Relaxed structures from a DFT study of Pt on Si's site in SiC (P63mc)

They can include metastable forms and reference structures, such as a clean host or a free molecule. Learned potentials proposed many of the starting structures, and made any amorphous part.

A periodic cell (C200PtSi199, charge -1, net moment 3 μB), relaxed in HSE06:
400
Lattice="15.3638 0 0 -7.6819 13.3055 0 0 0 20.1123" pbc="T T T"
Si 0 0 -0.001
Si 6.145 0 -0.001
Si 9.218 0 -0.001
Si -1.537 2.661 -0.001
Si 1.536 2.661 -0.001
Si 7.682 2.662 -0.001
Si -3.073 5.323 -0.001
Si 0 5.322 -0.001
Si 3.073 5.323 -0.001
Si 6.146 5.323 0
Si 9.218 5.323 0
Si -4.61 7.984 0
Si 4.609 7.984 0
Si 7.682 7.984 0
Si -6.146 10.644 0
Si -3.074 10.644 -0.001
Si 0 10.645 -0.001
Si 3.073 10.644 -0.001
Si 6.146 10.644 0
C 0 -0.001 1.882
C 6.146 0 1.882
C 9.218 0 1.882
C 1.538 2.66 1.881
C 4.613 2.663 1.877
C 7.682 2.662 1.883
C 10.751 2.663 1.877
C 13.825 2.66 1.881
C -3.074 5.323 1.882
C 0 5.325 1.881
C 3.074 5.323 1.882
C 6.146 5.323 1.885
C 9.218 5.323 1.885
C -4.61 7.984 1.885
C -1.54 7.986 1.877
C 1.539 7.986 1.877
C 4.609 7.984 1.885
C 7.682 7.984 1.886
C -6.146 10.644 1.885
C -3.073 10.644 1.883
C 0 10.645 1.882
C 3.073 10.644 1.883
C 6.145 10.644 1.885
C -4.609 13.302 1.877
C 4.608 13.302 1.877
Si 0 1.773 2.515
Si 3.079 1.771 2.505
Si 6.146 1.775 2.513
Si 9.218 1.775 2.513
Si 12.284 1.771 2.505
Si -1.537 4.436 2.515
Si 1.537 4.436 2.515
Si 4.608 4.435 2.515
Si 7.682 4.435 2.515
Si 10.755 4.435 2.515
Si -3.072 7.096 2.515
Si 0 7.104 2.505
Si 3.072 7.096 2.515
Si 6.145 7.096 2.516
Si 9.218 7.096 2.516
Si -4.609 9.758 2.515
Si -1.537 9.758 2.513
Si 1.536 9.758 2.513
Si 4.609 9.758 2.515
Si 7.682 9.758 2.516
Si -6.146 12.42 2.515
Si -3.073 12.418 2.513
Si 0 12.419 2.513
Si 3.072 12.418 2.513
Si 6.145 12.42 2.515
C 0 1.772 4.399
C 3.089 1.765 4.38
C 6.148 1.774 4.402
C 9.215 1.774 4.402
C 12.275 1.765 4.38
C -1.539 4.437 4.399
C 1.538 4.437 4.399
C 4.609 4.435 4.405
C 7.682 4.435 4.406
C 10.754 4.435 4.405
C -3.073 7.097 4.405
C 0 7.115 4.38
C 3.072 7.097 4.405
C 6.145 7.096 4.407
C 9.218 7.096 4.407
C -4.609 9.758 4.406
C -1.537 9.761 4.402
C 1.537 9.761 4.402
C 4.609 9.758 4.406
C 7.682 9.758 4.407
C -6.145 12.419 4.405
C -3.071 12.417 4.402
C 0 12.419 4.403
C 3.07 12.417 4.402
C 6.145 12.419 4.405
Si 0 0.005 5.031
Si 3.076 0.001 5.027
Si 6.146 0 5.026
Si 9.218 0 5.026
Si 12.288 0.001 5.027
Si 1.547 2.655 5.014
Si 4.61 2.658 5.027
Si 7.682 2.66 5.027
Si 10.753 2.658 5.027
Si 13.816 2.655 5.014
Si -3.069 5.32 5.031
Si 0 5.335 5.014
Si 3.069 5.32 5.031
Si 6.144 5.321 5.029
Si 9.219 5.321 5.029
Si -4.608 7.983 5.029
Si -1.535 7.986 5.027
Si 1.534 7.986 5.027
Si 4.607 7.983 5.029
Si 7.682 7.984 5.029
Si -6.145 10.646 5.029
Si -3.072 10.645 5.027
Si 0 10.645 5.026
Si 3.071 10.645 5.027
Si 6.145 10.646 5.029
C 1.695 2.57 6.846
C 13.669 2.57 6.846
C 0 5.505 6.846
C 6.148 -0.001 6.912
C 9.216 -0.001 6.912
C 4.636 2.661 6.913
C 7.682 2.661 6.913
C 10.727 2.661 6.913
C 3.077 5.325 6.915
C 6.148 5.324 6.915
C 9.216 5.324 6.915
C 12.287 5.325 6.915
C -1.55 8.008 6.913
C 1.549 8.008 6.913
C 4.611 7.985 6.915
C 7.682 7.984 6.914
C 10.752 7.985 6.915
C -3.073 10.645 6.913
C 0 10.648 6.912
C 3.072 10.645 6.913
C 6.145 10.642 6.915
C 9.218 10.642 6.915
C -4.595 13.283 6.913
C 4.595 13.283 6.913
C 7.682 13.301 6.915
Si 1.547 0.876 7.542
Si 4.61 0.887 7.539
Si 7.682 0.887 7.54
Si 10.753 0.887 7.539
Si 13.816 0.876 7.542
Pt 0 3.549 7.53
Si 3.087 3.544 7.542
Si 6.153 3.548 7.542
Si 9.211 3.548 7.542
Si 12.276 3.544 7.542
Si -1.541 6.225 7.542
Si 1.54 6.225 7.542
Si 4.607 6.209 7.541
Si 7.682 6.21 7.542
Si 10.756 6.209 7.541
Si -3.076 8.877 7.542
Si 0 8.872 7.539
Si 3.075 8.877 7.542
Si 6.146 8.87 7.542
Si 9.218 8.87 7.542
Si -4.605 11.526 7.542
Si -1.536 11.532 7.54
Si 1.536 11.532 7.54
Si 4.605 11.526 7.542
Si 7.682 11.534 7.541
C 1.54 0.886 9.437
C 4.61 0.887 9.435
C 7.682 0.887 9.434
C 10.753 0.887 9.435
C 13.823 0.886 9.437
C 3.076 3.546 9.437
C 6.147 3.549 9.436
C 9.216 3.549 9.436
C 12.288 3.546 9.437
C -1.536 6.214 9.437
C 1.535 6.214 9.437
C 4.609 6.209 9.435
C 7.682 6.21 9.435
C 10.755 6.209 9.435
C -3.074 8.872 9.436
C 0 8.872 9.435
C 3.074 8.872 9.436
C 6.146 8.87 9.435
C 9.218 8.87 9.435
C -4.609 11.53 9.436
C -1.537 11.532 9.434
C 1.536 11.532 9.434
C 4.608 11.53 9.436
C 7.682 11.532 9.435
C 0 3.548 9.617
Si 0 0.007 10.052
Si 3.072 0.001 10.055
Si 6.145 0.001 10.053
Si 9.219 0.001 10.053
Si 12.292 0.001 10.055
Si 1.54 2.659 10.076
Si 4.608 2.662 10.055
Si 7.682 2.662 10.055
Si 10.756 2.662 10.055
Si 13.823 2.659 10.076
Si -3.068 5.319 10.052
Si 0 5.327 10.076
Si 3.067 5.319 10.052
Si 6.144 5.322 10.054
Si 9.219 5.322 10.054
Si -4.609 7.983 10.054
Si -1.536 7.982 10.055
Si 1.536 7.982 10.055
Si 4.608 7.983 10.054
Si 7.682 7.984 10.054
Si -6.146 10.646 10.054
Si -3.073 10.645 10.055
Si 0 10.644 10.053
Si 3.073 10.645 10.055
Si 6.146 10.646 10.054
C 0 0.001 11.943
C 3.075 -0.001 11.945
C 6.146 0 11.942
C 9.218 0 11.942
C 12.288 -0.001 11.945
C 4.611 2.66 11.945
C 7.682 2.661 11.943
C 10.752 2.66 11.945
C -3.073 5.322 11.943
C 3.072 5.322 11.943
C 6.145 5.322 11.942
C 9.218 5.322 11.942
C -4.609 7.984 11.942
C -1.537 7.987 11.945
C 1.536 7.987 11.945
C 4.609 7.984 11.942
C 7.682 7.984 11.942
C -6.146 10.645 11.942
C -3.072 10.645 11.943
C 0 10.645 11.942
C 3.072 10.645 11.943
C 6.145 10.645 11.942
C 1.55 2.653 11.969
C 13.813 2.653 11.969
C 0 5.338 11.969
Si 0 1.775 12.575
Si 3.078 1.771 12.582
Si 6.146 1.774 12.57
Si 9.218 1.774 12.57
Si 12.285 1.771 12.582
Si -1.536 4.435 12.575
Si 1.535 4.435 12.575
Si 4.608 4.435 12.569
Si 7.682 4.435 12.569
Si 10.756 4.435 12.569
Si -3.072 7.096 12.569
Si 0 7.103 12.582
Si 3.071 7.096 12.569
Si 6.145 7.096 12.569
Si 9.219 7.096 12.569
Si -4.609 9.758 12.569
Si -1.537 9.758 12.57
Si 1.536 9.758 12.57
Si 4.609 9.758 12.569
Si 7.682 9.758 12.569
Si -6.146 12.42 12.569
Si -3.073 12.418 12.57
Si 0 12.419 12.569
Si 3.072 12.418 12.57
Si 6.145 12.42 12.569
C 0 1.773 14.469
C 3.078 1.771 14.472
C 6.146 1.774 14.463
C 9.217 1.774 14.463
C 12.286 1.771 14.472
C -1.538 4.436 14.469
C 1.537 4.436 14.469
C 4.609 4.435 14.463
C 7.682 4.435 14.462
C 10.754 4.435 14.463
C -3.073 7.097 14.463
C 0 7.103 14.472
C 3.072 7.097 14.463
C 6.145 7.097 14.462
C 9.218 7.097 14.462
C -4.609 9.758 14.462
C -1.537 9.759 14.463
C 1.536 9.759 14.463
C 4.609 9.758 14.462
C 7.682 9.758 14.462
C -6.145 12.419 14.463
C -3.072 12.418 14.463
C 0 12.419 14.462
C 3.072 12.418 14.463
C 6.145 12.419 14.463
Si 0 0 15.084
Si 3.074 -0.001 15.086
Si 6.146 0 15.083
Si 9.218 0 15.083
Si 12.29 -0.001 15.086
Si 1.537 2.661 15.085
Si 4.611 2.661 15.086
Si 7.682 2.661 15.083
Si 10.753 2.661 15.086
Si 13.826 2.661 15.085
Si -3.073 5.323 15.084
Si 0 5.324 15.085
Si 3.073 5.323 15.084
Si 6.145 5.322 15.082
Si 9.218 5.322 15.082
Si -4.609 7.983 15.082
Si -1.537 7.985 15.086
Si 1.537 7.985 15.086
Si 4.609 7.983 15.082
Si 7.682 7.984 15.082
Si -6.146 10.645 15.082
Si -3.073 10.645 15.083
Si 0 10.645 15.083
Si 3.072 10.645 15.083
Si 6.145 10.645 15.082
C 0 -0.001 16.97
C 3.073 -0.001 16.971
C 6.146 0 16.969
C 9.218 0 16.969
C 12.291 -0.001 16.971
C -1.537 2.661 16.971
C 1.537 2.661 16.971
C 4.61 2.662 16.971
C 7.682 2.662 16.969
C 10.753 2.662 16.971
C -3.074 5.323 16.97
C 0 5.323 16.971
C 3.074 5.323 16.97
C 6.146 5.323 16.969
C 9.218 5.323 16.969
C -4.61 7.984 16.969
C -1.538 7.985 16.971
C 1.537 7.985 16.971
C 4.61 7.984 16.969
C 7.682 7.984 16.969
C -6.146 10.644 16.969
C -3.073 10.645 16.969
C 0 10.645 16.969
C 3.073 10.645 16.969
C 6.146 10.644 16.969
Si 1.536 0.887 17.599
Si 4.609 0.887 17.598
Si 7.682 0.888 17.598
Si 10.754 0.887 17.598
Si 13.827 0.887 17.599
Si 0 3.548 17.599
Si 3.073 3.549 17.599
Si 6.146 3.549 17.598
Si 9.217 3.549 17.598
Si 12.291 3.549 17.599
Si -1.537 6.21 17.599
Si 1.536 6.21 17.599
Si 4.609 6.21 17.598
Si 7.682 6.21 17.598
Si 10.754 6.21 17.598
Si -3.074 8.871 17.598
Si 0 8.871 17.598
Si 3.074 8.871 17.598
Si 6.146 8.87 17.598
Si 9.218 8.87 17.598
Si -4.61 11.531 17.598
Si -1.537 11.532 17.598
Si 1.536 11.532 17.598
Si 4.609 11.531 17.598
Si 7.682 11.531 17.598
C 1.536 0.887 19.489
C 4.609 0.887 19.488
C 7.682 0.888 19.489
C 10.754 0.887 19.488
C 13.827 0.887 19.489
C 0 3.548 19.489
C 3.073 3.549 19.489
C 6.147 3.55 19.488
C 9.217 3.55 19.488
C 12.29 3.549 19.489
C -1.537 6.21 19.489
C 1.537 6.21 19.489
C 4.61 6.21 19.489
C 7.682 6.21 19.49
C 10.754 6.21 19.489
C -3.075 8.871 19.488
C 0 8.871 19.488
C 3.074 8.871 19.488
C 6.146 8.87 19.49
C 9.218 8.87 19.49
C -4.61 11.53 19.488
C -1.537 11.532 19.489
C 1.536 11.532 19.489
C 4.609 11.53 19.488
C 7.682 11.531 19.489
Si 4.61 2.663 20.109
Si 10.753 2.663 20.109
Si -1.538 7.984 20.109
Si 1.538 7.984 20.109
Si -4.61 13.304 20.109
Si 4.609 13.304 20.109

A periodic cell (C200PtSi199, charge +1, net moment 1 μB), relaxed in DD-r2SCAN (15.1% exact exchange):
400
Lattice="15.3472 0 0 -7.6736 13.2911 0 0 0 20.0951" pbc="T T T"
Si 7.673 7.975 -0.002
C 6.042 0.056 1.81
C 9.304 0.056 1.81
C 0 10.522 1.81
C 0 0.003 1.881
C 3.06 0.006 1.878
C 12.287 0.006 1.878
C -1.534 2.659 1.882
C 1.533 2.659 1.882
C 4.594 2.664 1.878
C 7.673 2.663 1.884
C 10.752 2.664 1.878
C -3.068 5.315 1.881
C 0 5.315 1.882
C 3.067 5.315 1.881
C 6.138 5.318 1.883
C 9.208 5.318 1.883
C -1.535 7.964 1.878
C 1.534 7.964 1.878
C 4.605 7.974 1.883
C 7.673 7.975 1.884
C 10.742 7.974 1.883
C -3.074 10.631 1.884
C 3.073 10.631 1.884
C 6.14 10.633 1.883
C 9.207 10.633 1.883
Si 0 1.774 2.513
Si 3.062 1.776 2.516
Si 6.134 1.813 2.529
Si 9.212 1.813 2.529
Si 12.284 1.776 2.516
Si -1.534 4.43 2.513
Si 1.533 4.43 2.513
Si 4.604 4.439 2.516
Si 7.673 4.441 2.515
Si 10.743 4.439 2.516
Si -3.077 7.084 2.516
Si 0 7.081 2.516
Si 3.077 7.084 2.516
Si 6.14 7.09 2.514
Si 9.206 7.09 2.514
Si -4.614 9.742 2.515
Si -1.568 9.723 2.529
Si 1.568 9.723 2.529
Si 4.613 9.742 2.515
Si 7.673 9.745 2.514
Si -6.147 12.401 2.516
Si -3.107 12.388 2.529
Pt 0 12.405 2.505
Si 3.106 12.388 2.529
Si 6.146 12.401 2.516
C 0 1.772 4.402
C 3.068 1.773 4.404
C 6.137 1.773 4.409
C 9.209 1.773 4.409
C 12.278 1.773 4.404
C -1.535 4.431 4.402
C 1.534 4.431 4.402
C 4.604 4.431 4.403
C 7.673 4.43 4.404
C 10.743 4.431 4.403
C -3.07 7.088 4.403
C 0 7.088 4.404
C 3.07 7.088 4.403
C 6.139 7.089 4.403
C 9.208 7.089 4.403
C -4.604 9.747 4.404
C -1.535 9.746 4.409
C 1.534 9.746 4.409
C 4.603 9.747 4.404
C 7.673 9.747 4.403
C -6.14 12.405 4.403
C -3.071 12.406 4.409
C 3.07 12.406 4.409
C 6.139 12.405 4.403
C 0 12.405 4.582
Si 0 0.001 5.027
Si 3.063 0.003 5.031
Si 12.284 0.003 5.031
Si -1.533 2.66 5.027
Si 1.532 2.66 5.027
Si 4.598 2.662 5.031
Si 7.673 2.662 5.035
Si 10.748 2.662 5.031
Si -3.069 5.316 5.027
Si 0 5.314 5.027
Si 3.068 5.316 5.027
Si 6.138 5.318 5.028
Si 9.208 5.318 5.028
Si -1.536 7.968 5.031
Si 1.535 7.968 5.031
Si 4.605 7.974 5.028
Si 7.673 7.975 5.026
Si 10.742 7.974 5.028
Si -3.073 10.631 5.035
Si 3.072 10.631 5.035
Si 6.14 10.632 5.028
Si 9.207 10.632 5.028
Si 6.118 0.012 5.065
Si 9.229 0.012 5.065
Si 0 10.609 5.065
C 0 0 6.908
C 3.067 0.001 6.911
C 6.128 0.006 6.937
C 9.218 0.006 6.937
C 12.279 0.001 6.911
C -1.535 2.659 6.909
C 1.534 2.659 6.909
C 4.602 2.659 6.911
C 7.673 2.658 6.913
C 10.744 2.659 6.911
C -3.07 5.317 6.908
C 0 5.316 6.909
C 3.069 5.317 6.908
C 6.139 5.317 6.909
C 9.208 5.317 6.909
C -4.604 7.975 6.909
C -1.535 7.973 6.911
C 1.535 7.973 6.911
C 4.604 7.975 6.909
C 7.673 7.975 6.908
C -6.139 10.633 6.909
C -3.07 10.633 6.913
C 0 10.621 6.937
C 3.069 10.633 6.913
C 6.139 10.633 6.909
Si 1.532 0.887 7.54
Si 13.814 0.887 7.54
Si 0 3.544 7.539
Si 3.067 3.546 7.54
Si 6.137 3.546 7.541
Si 9.209 3.546 7.541
Si 12.279 3.546 7.54
Si -1.535 6.2 7.54
Si 1.535 6.2 7.54
Si 4.604 6.203 7.539
Si 7.673 6.203 7.539
Si 10.743 6.203 7.539
Si -3.071 8.859 7.541
Si 3.07 8.859 7.541
Si 6.139 8.861 7.539
Si 9.208 8.861 7.539
Si -4.607 11.519 7.541
Si 4.606 11.519 7.541
Si 7.673 11.519 7.539
Si 4.595 0.892 7.553
Si 7.673 0.89 7.551
Si 10.752 0.892 7.553
Si 0 8.85 7.553
Si -1.538 11.517 7.551
Si 1.537 11.517 7.551
C 1.534 0.887 9.428
C 4.6 0.889 9.436
C 7.673 0.887 9.435
C 10.747 0.889 9.436
C 13.813 0.887 9.428
C 0 3.544 9.427
C 3.068 3.545 9.428
C 6.138 3.545 9.429
C 9.209 3.545 9.429
C 12.278 3.545 9.428
C -1.535 6.202 9.428
C 1.535 6.202 9.428
C 4.604 6.203 9.427
C 7.673 6.203 9.427
C 10.743 6.203 9.427
C -3.07 8.86 9.429
C 0 8.856 9.436
C 3.069 8.86 9.429
C 6.139 8.861 9.427
C 9.208 8.861 9.427
C -4.605 11.52 9.429
C -1.536 11.519 9.435
C 1.535 11.519 9.435
C 4.604 11.52 9.429
C 7.673 11.519 9.427
Si 0 0 10.049
Si -1.534 2.659 10.049
Si 1.534 2.659 10.049
Si -3.07 5.317 10.049
Si 0 5.316 10.049
Si 3.069 5.317 10.049
Si 6.139 5.317 10.049
Si 9.208 5.317 10.049
Si -4.605 7.974 10.049
Si 4.605 7.974 10.049
Si 7.673 7.975 10.048
Si -6.14 10.633 10.049
Si 6.139 10.633 10.049
Si 3.066 0 10.052
Si 6.137 0.001 10.053
Si 9.21 0.001 10.053
Si 12.28 0 10.052
Si 4.602 2.661 10.052
Si 7.673 2.66 10.051
Si 10.744 2.661 10.052
Si -1.536 7.972 10.052
Si 1.536 7.972 10.052
Si -3.071 10.632 10.051
Si 0 10.631 10.053
Si 3.071 10.632 10.051
C 0 0 11.931
C 3.068 0 11.933
C 6.138 0.001 11.934
C 9.209 0.001 11.934
C 12.279 0 11.933
C -1.535 2.659 11.932
C 1.534 2.659 11.932
C 4.603 2.66 11.933
C 7.673 2.66 11.933
C 10.743 2.66 11.933
C -3.07 5.317 11.931
C 0 5.316 11.932
C 3.069 5.317 11.931
C 6.139 5.317 11.931
C 9.208 5.317 11.931
C -4.605 7.975 11.931
C -1.536 7.974 11.933
C 1.535 7.974 11.933
C 4.604 7.975 11.931
C 7.673 7.975 11.932
C -6.14 10.633 11.931
C -3.071 10.632 11.933
C 0 10.632 11.934
C 3.07 10.632 11.933
C 6.139 10.633 11.931
Si 0 1.772 12.559
Si 3.068 1.773 12.559
Si 6.138 1.774 12.559
Si 9.208 1.774 12.559
Si 12.278 1.773 12.559
Si -1.535 4.431 12.559
Si 1.535 4.431 12.559
Si 4.604 4.432 12.559
Si 7.673 4.432 12.559
Si 10.743 4.432 12.559
Si -3.071 7.088 12.559
Si 0 7.088 12.559
Si 3.07 7.088 12.559
Si 6.139 7.089 12.559
Si 9.208 7.089 12.559
Si -4.606 9.746 12.559
Si -1.536 9.746 12.559
Si 1.535 9.746 12.559
Si 4.605 9.746 12.559
Si 7.673 9.746 12.559
Si -6.14 12.404 12.559
Si -3.071 12.405 12.559
Si 0 12.405 12.558
Si 3.07 12.405 12.559
Si 6.14 12.404 12.559
C 0 1.772 14.449
C 3.069 1.773 14.449
C 6.138 1.774 14.448
C 9.208 1.774 14.448
C 12.278 1.773 14.449
C -1.535 4.431 14.449
C 1.535 4.431 14.449
C 4.604 4.432 14.449
C 7.673 4.432 14.449
C 10.742 4.432 14.449
C -3.071 7.088 14.449
C 0 7.088 14.449
C 3.071 7.088 14.449
C 6.139 7.089 14.45
C 9.208 7.089 14.45
C -4.606 9.746 14.449
C -1.536 9.746 14.448
C 1.535 9.746 14.448
C 4.605 9.746 14.449
C 7.673 9.746 14.45
C -6.14 12.404 14.449
C -3.071 12.405 14.448
C 0 12.405 14.447
C 3.07 12.405 14.448
C 6.14 12.404 14.449
Si 0 0 15.068
Si 3.067 0 15.065
Si 6.138 0.001 15.062
Si 9.209 0.001 15.062
Si 12.28 0 15.065
Si -1.535 2.659 15.068
Si 1.534 2.659 15.068
Si 4.603 2.661 15.065
Si 7.673 2.661 15.064
Si 10.743 2.661 15.065
Si -3.07 5.317 15.068
Si 0 5.316 15.068
Si 3.069 5.317 15.068
Si 6.139 5.318 15.068
Si 9.208 5.318 15.068
Si -4.605 7.974 15.068
Si -1.537 7.973 15.065
Si 1.536 7.973 15.065
Si 4.605 7.974 15.068
Si 7.673 7.975 15.069
Si -6.14 10.632 15.068
Si -3.072 10.632 15.064
Si 0 10.632 15.062
Si 3.071 10.632 15.064
Si 6.139 10.632 15.068
C 3.066 -0.001 16.949
C 6.137 0.001 16.948
C 9.21 0.001 16.948
C 12.281 -0.001 16.949
C 4.603 2.662 16.949
C 7.673 2.662 16.949
C 10.743 2.662 16.949
C -1.538 7.973 16.949
C 1.537 7.973 16.949
C -3.073 10.631 16.949
C 0 10.631 16.948
C 3.072 10.631 16.949
C 0 0 16.953
C -1.535 2.659 16.953
C 1.534 2.659 16.953
C -3.07 5.317 16.953
C 0 5.316 16.953
C 3.069 5.317 16.953
C 6.139 5.317 16.954
C 9.208 5.317 16.954
C -4.605 7.975 16.954
C 4.605 7.975 16.954
C 7.673 7.975 16.955
C -6.14 10.633 16.954
C 6.139 10.633 16.954
Si 1.533 0.887 17.578
Si 4.597 0.89 17.564
Si 7.673 0.892 17.563
Si 10.75 0.89 17.564
Si 13.814 0.887 17.578
Si 0 3.544 17.58
Si 3.068 3.545 17.578
Si 6.138 3.546 17.577
Si 9.208 3.546 17.577
Si 12.279 3.545 17.578
Si -1.535 6.201 17.578
Si 1.535 6.201 17.578
Si 4.604 6.203 17.581
Si 7.673 6.203 17.581
Si 10.743 6.203 17.581
Si -3.071 8.86 17.577
Si 0 8.853 17.564
Si 3.07 8.86 17.577
Si 6.139 8.861 17.581
Si 9.207 8.861 17.581
Si -4.606 11.519 17.577
Si -1.54 11.517 17.563
Si 1.539 11.517 17.563
Si 4.606 11.519 17.577
Si 7.673 11.519 17.581
C 1.533 0.887 19.471
C 4.592 0.893 19.452
C 7.673 0.892 19.457
C 10.755 0.893 19.452
C 13.814 0.887 19.471
C 0 3.544 19.472
C 3.068 3.545 19.471
C 6.139 3.545 19.472
C 9.208 3.545 19.472
C 12.279 3.545 19.471
C -1.535 6.201 19.471
C 1.535 6.201 19.471
C 4.604 6.203 19.473
C 7.673 6.203 19.473
C 10.743 6.203 19.473
C 0 8.847 19.452
C -3.07 8.861 19.472
C 3.069 8.861 19.472
C 6.139 8.861 19.473
C 9.208 8.861 19.473
C -4.605 11.519 19.472
C -1.54 11.516 19.457
C 1.539 11.516 19.457
C 4.604 11.519 19.472
C 7.673 11.519 19.473
Si 6.133 0.004 20.032
Si 9.214 0.004 20.032
Si 0 10.626 20.032
Si 0 0 20.09
Si 3.065 0.001 20.084
Si 12.281 0.001 20.084
Si -1.534 2.659 20.091
Si 1.534 2.659 20.091
Si 4.602 2.662 20.084
Si 7.673 2.662 20.087
Si 10.745 2.662 20.084
Si -3.07 5.317 20.09
Si 0 5.316 20.091
Si 3.069 5.317 20.09
Si 6.139 5.318 20.092
Si 9.208 5.318 20.092
Si -1.537 7.971 20.084
Si 1.536 7.971 20.084
Si 4.605 7.974 20.092
Si 10.741 7.974 20.092
Si -3.073 10.631 20.087
Si 3.072 10.631 20.087
Si 6.14 10.632 20.092
Si 9.206 10.632 20.092
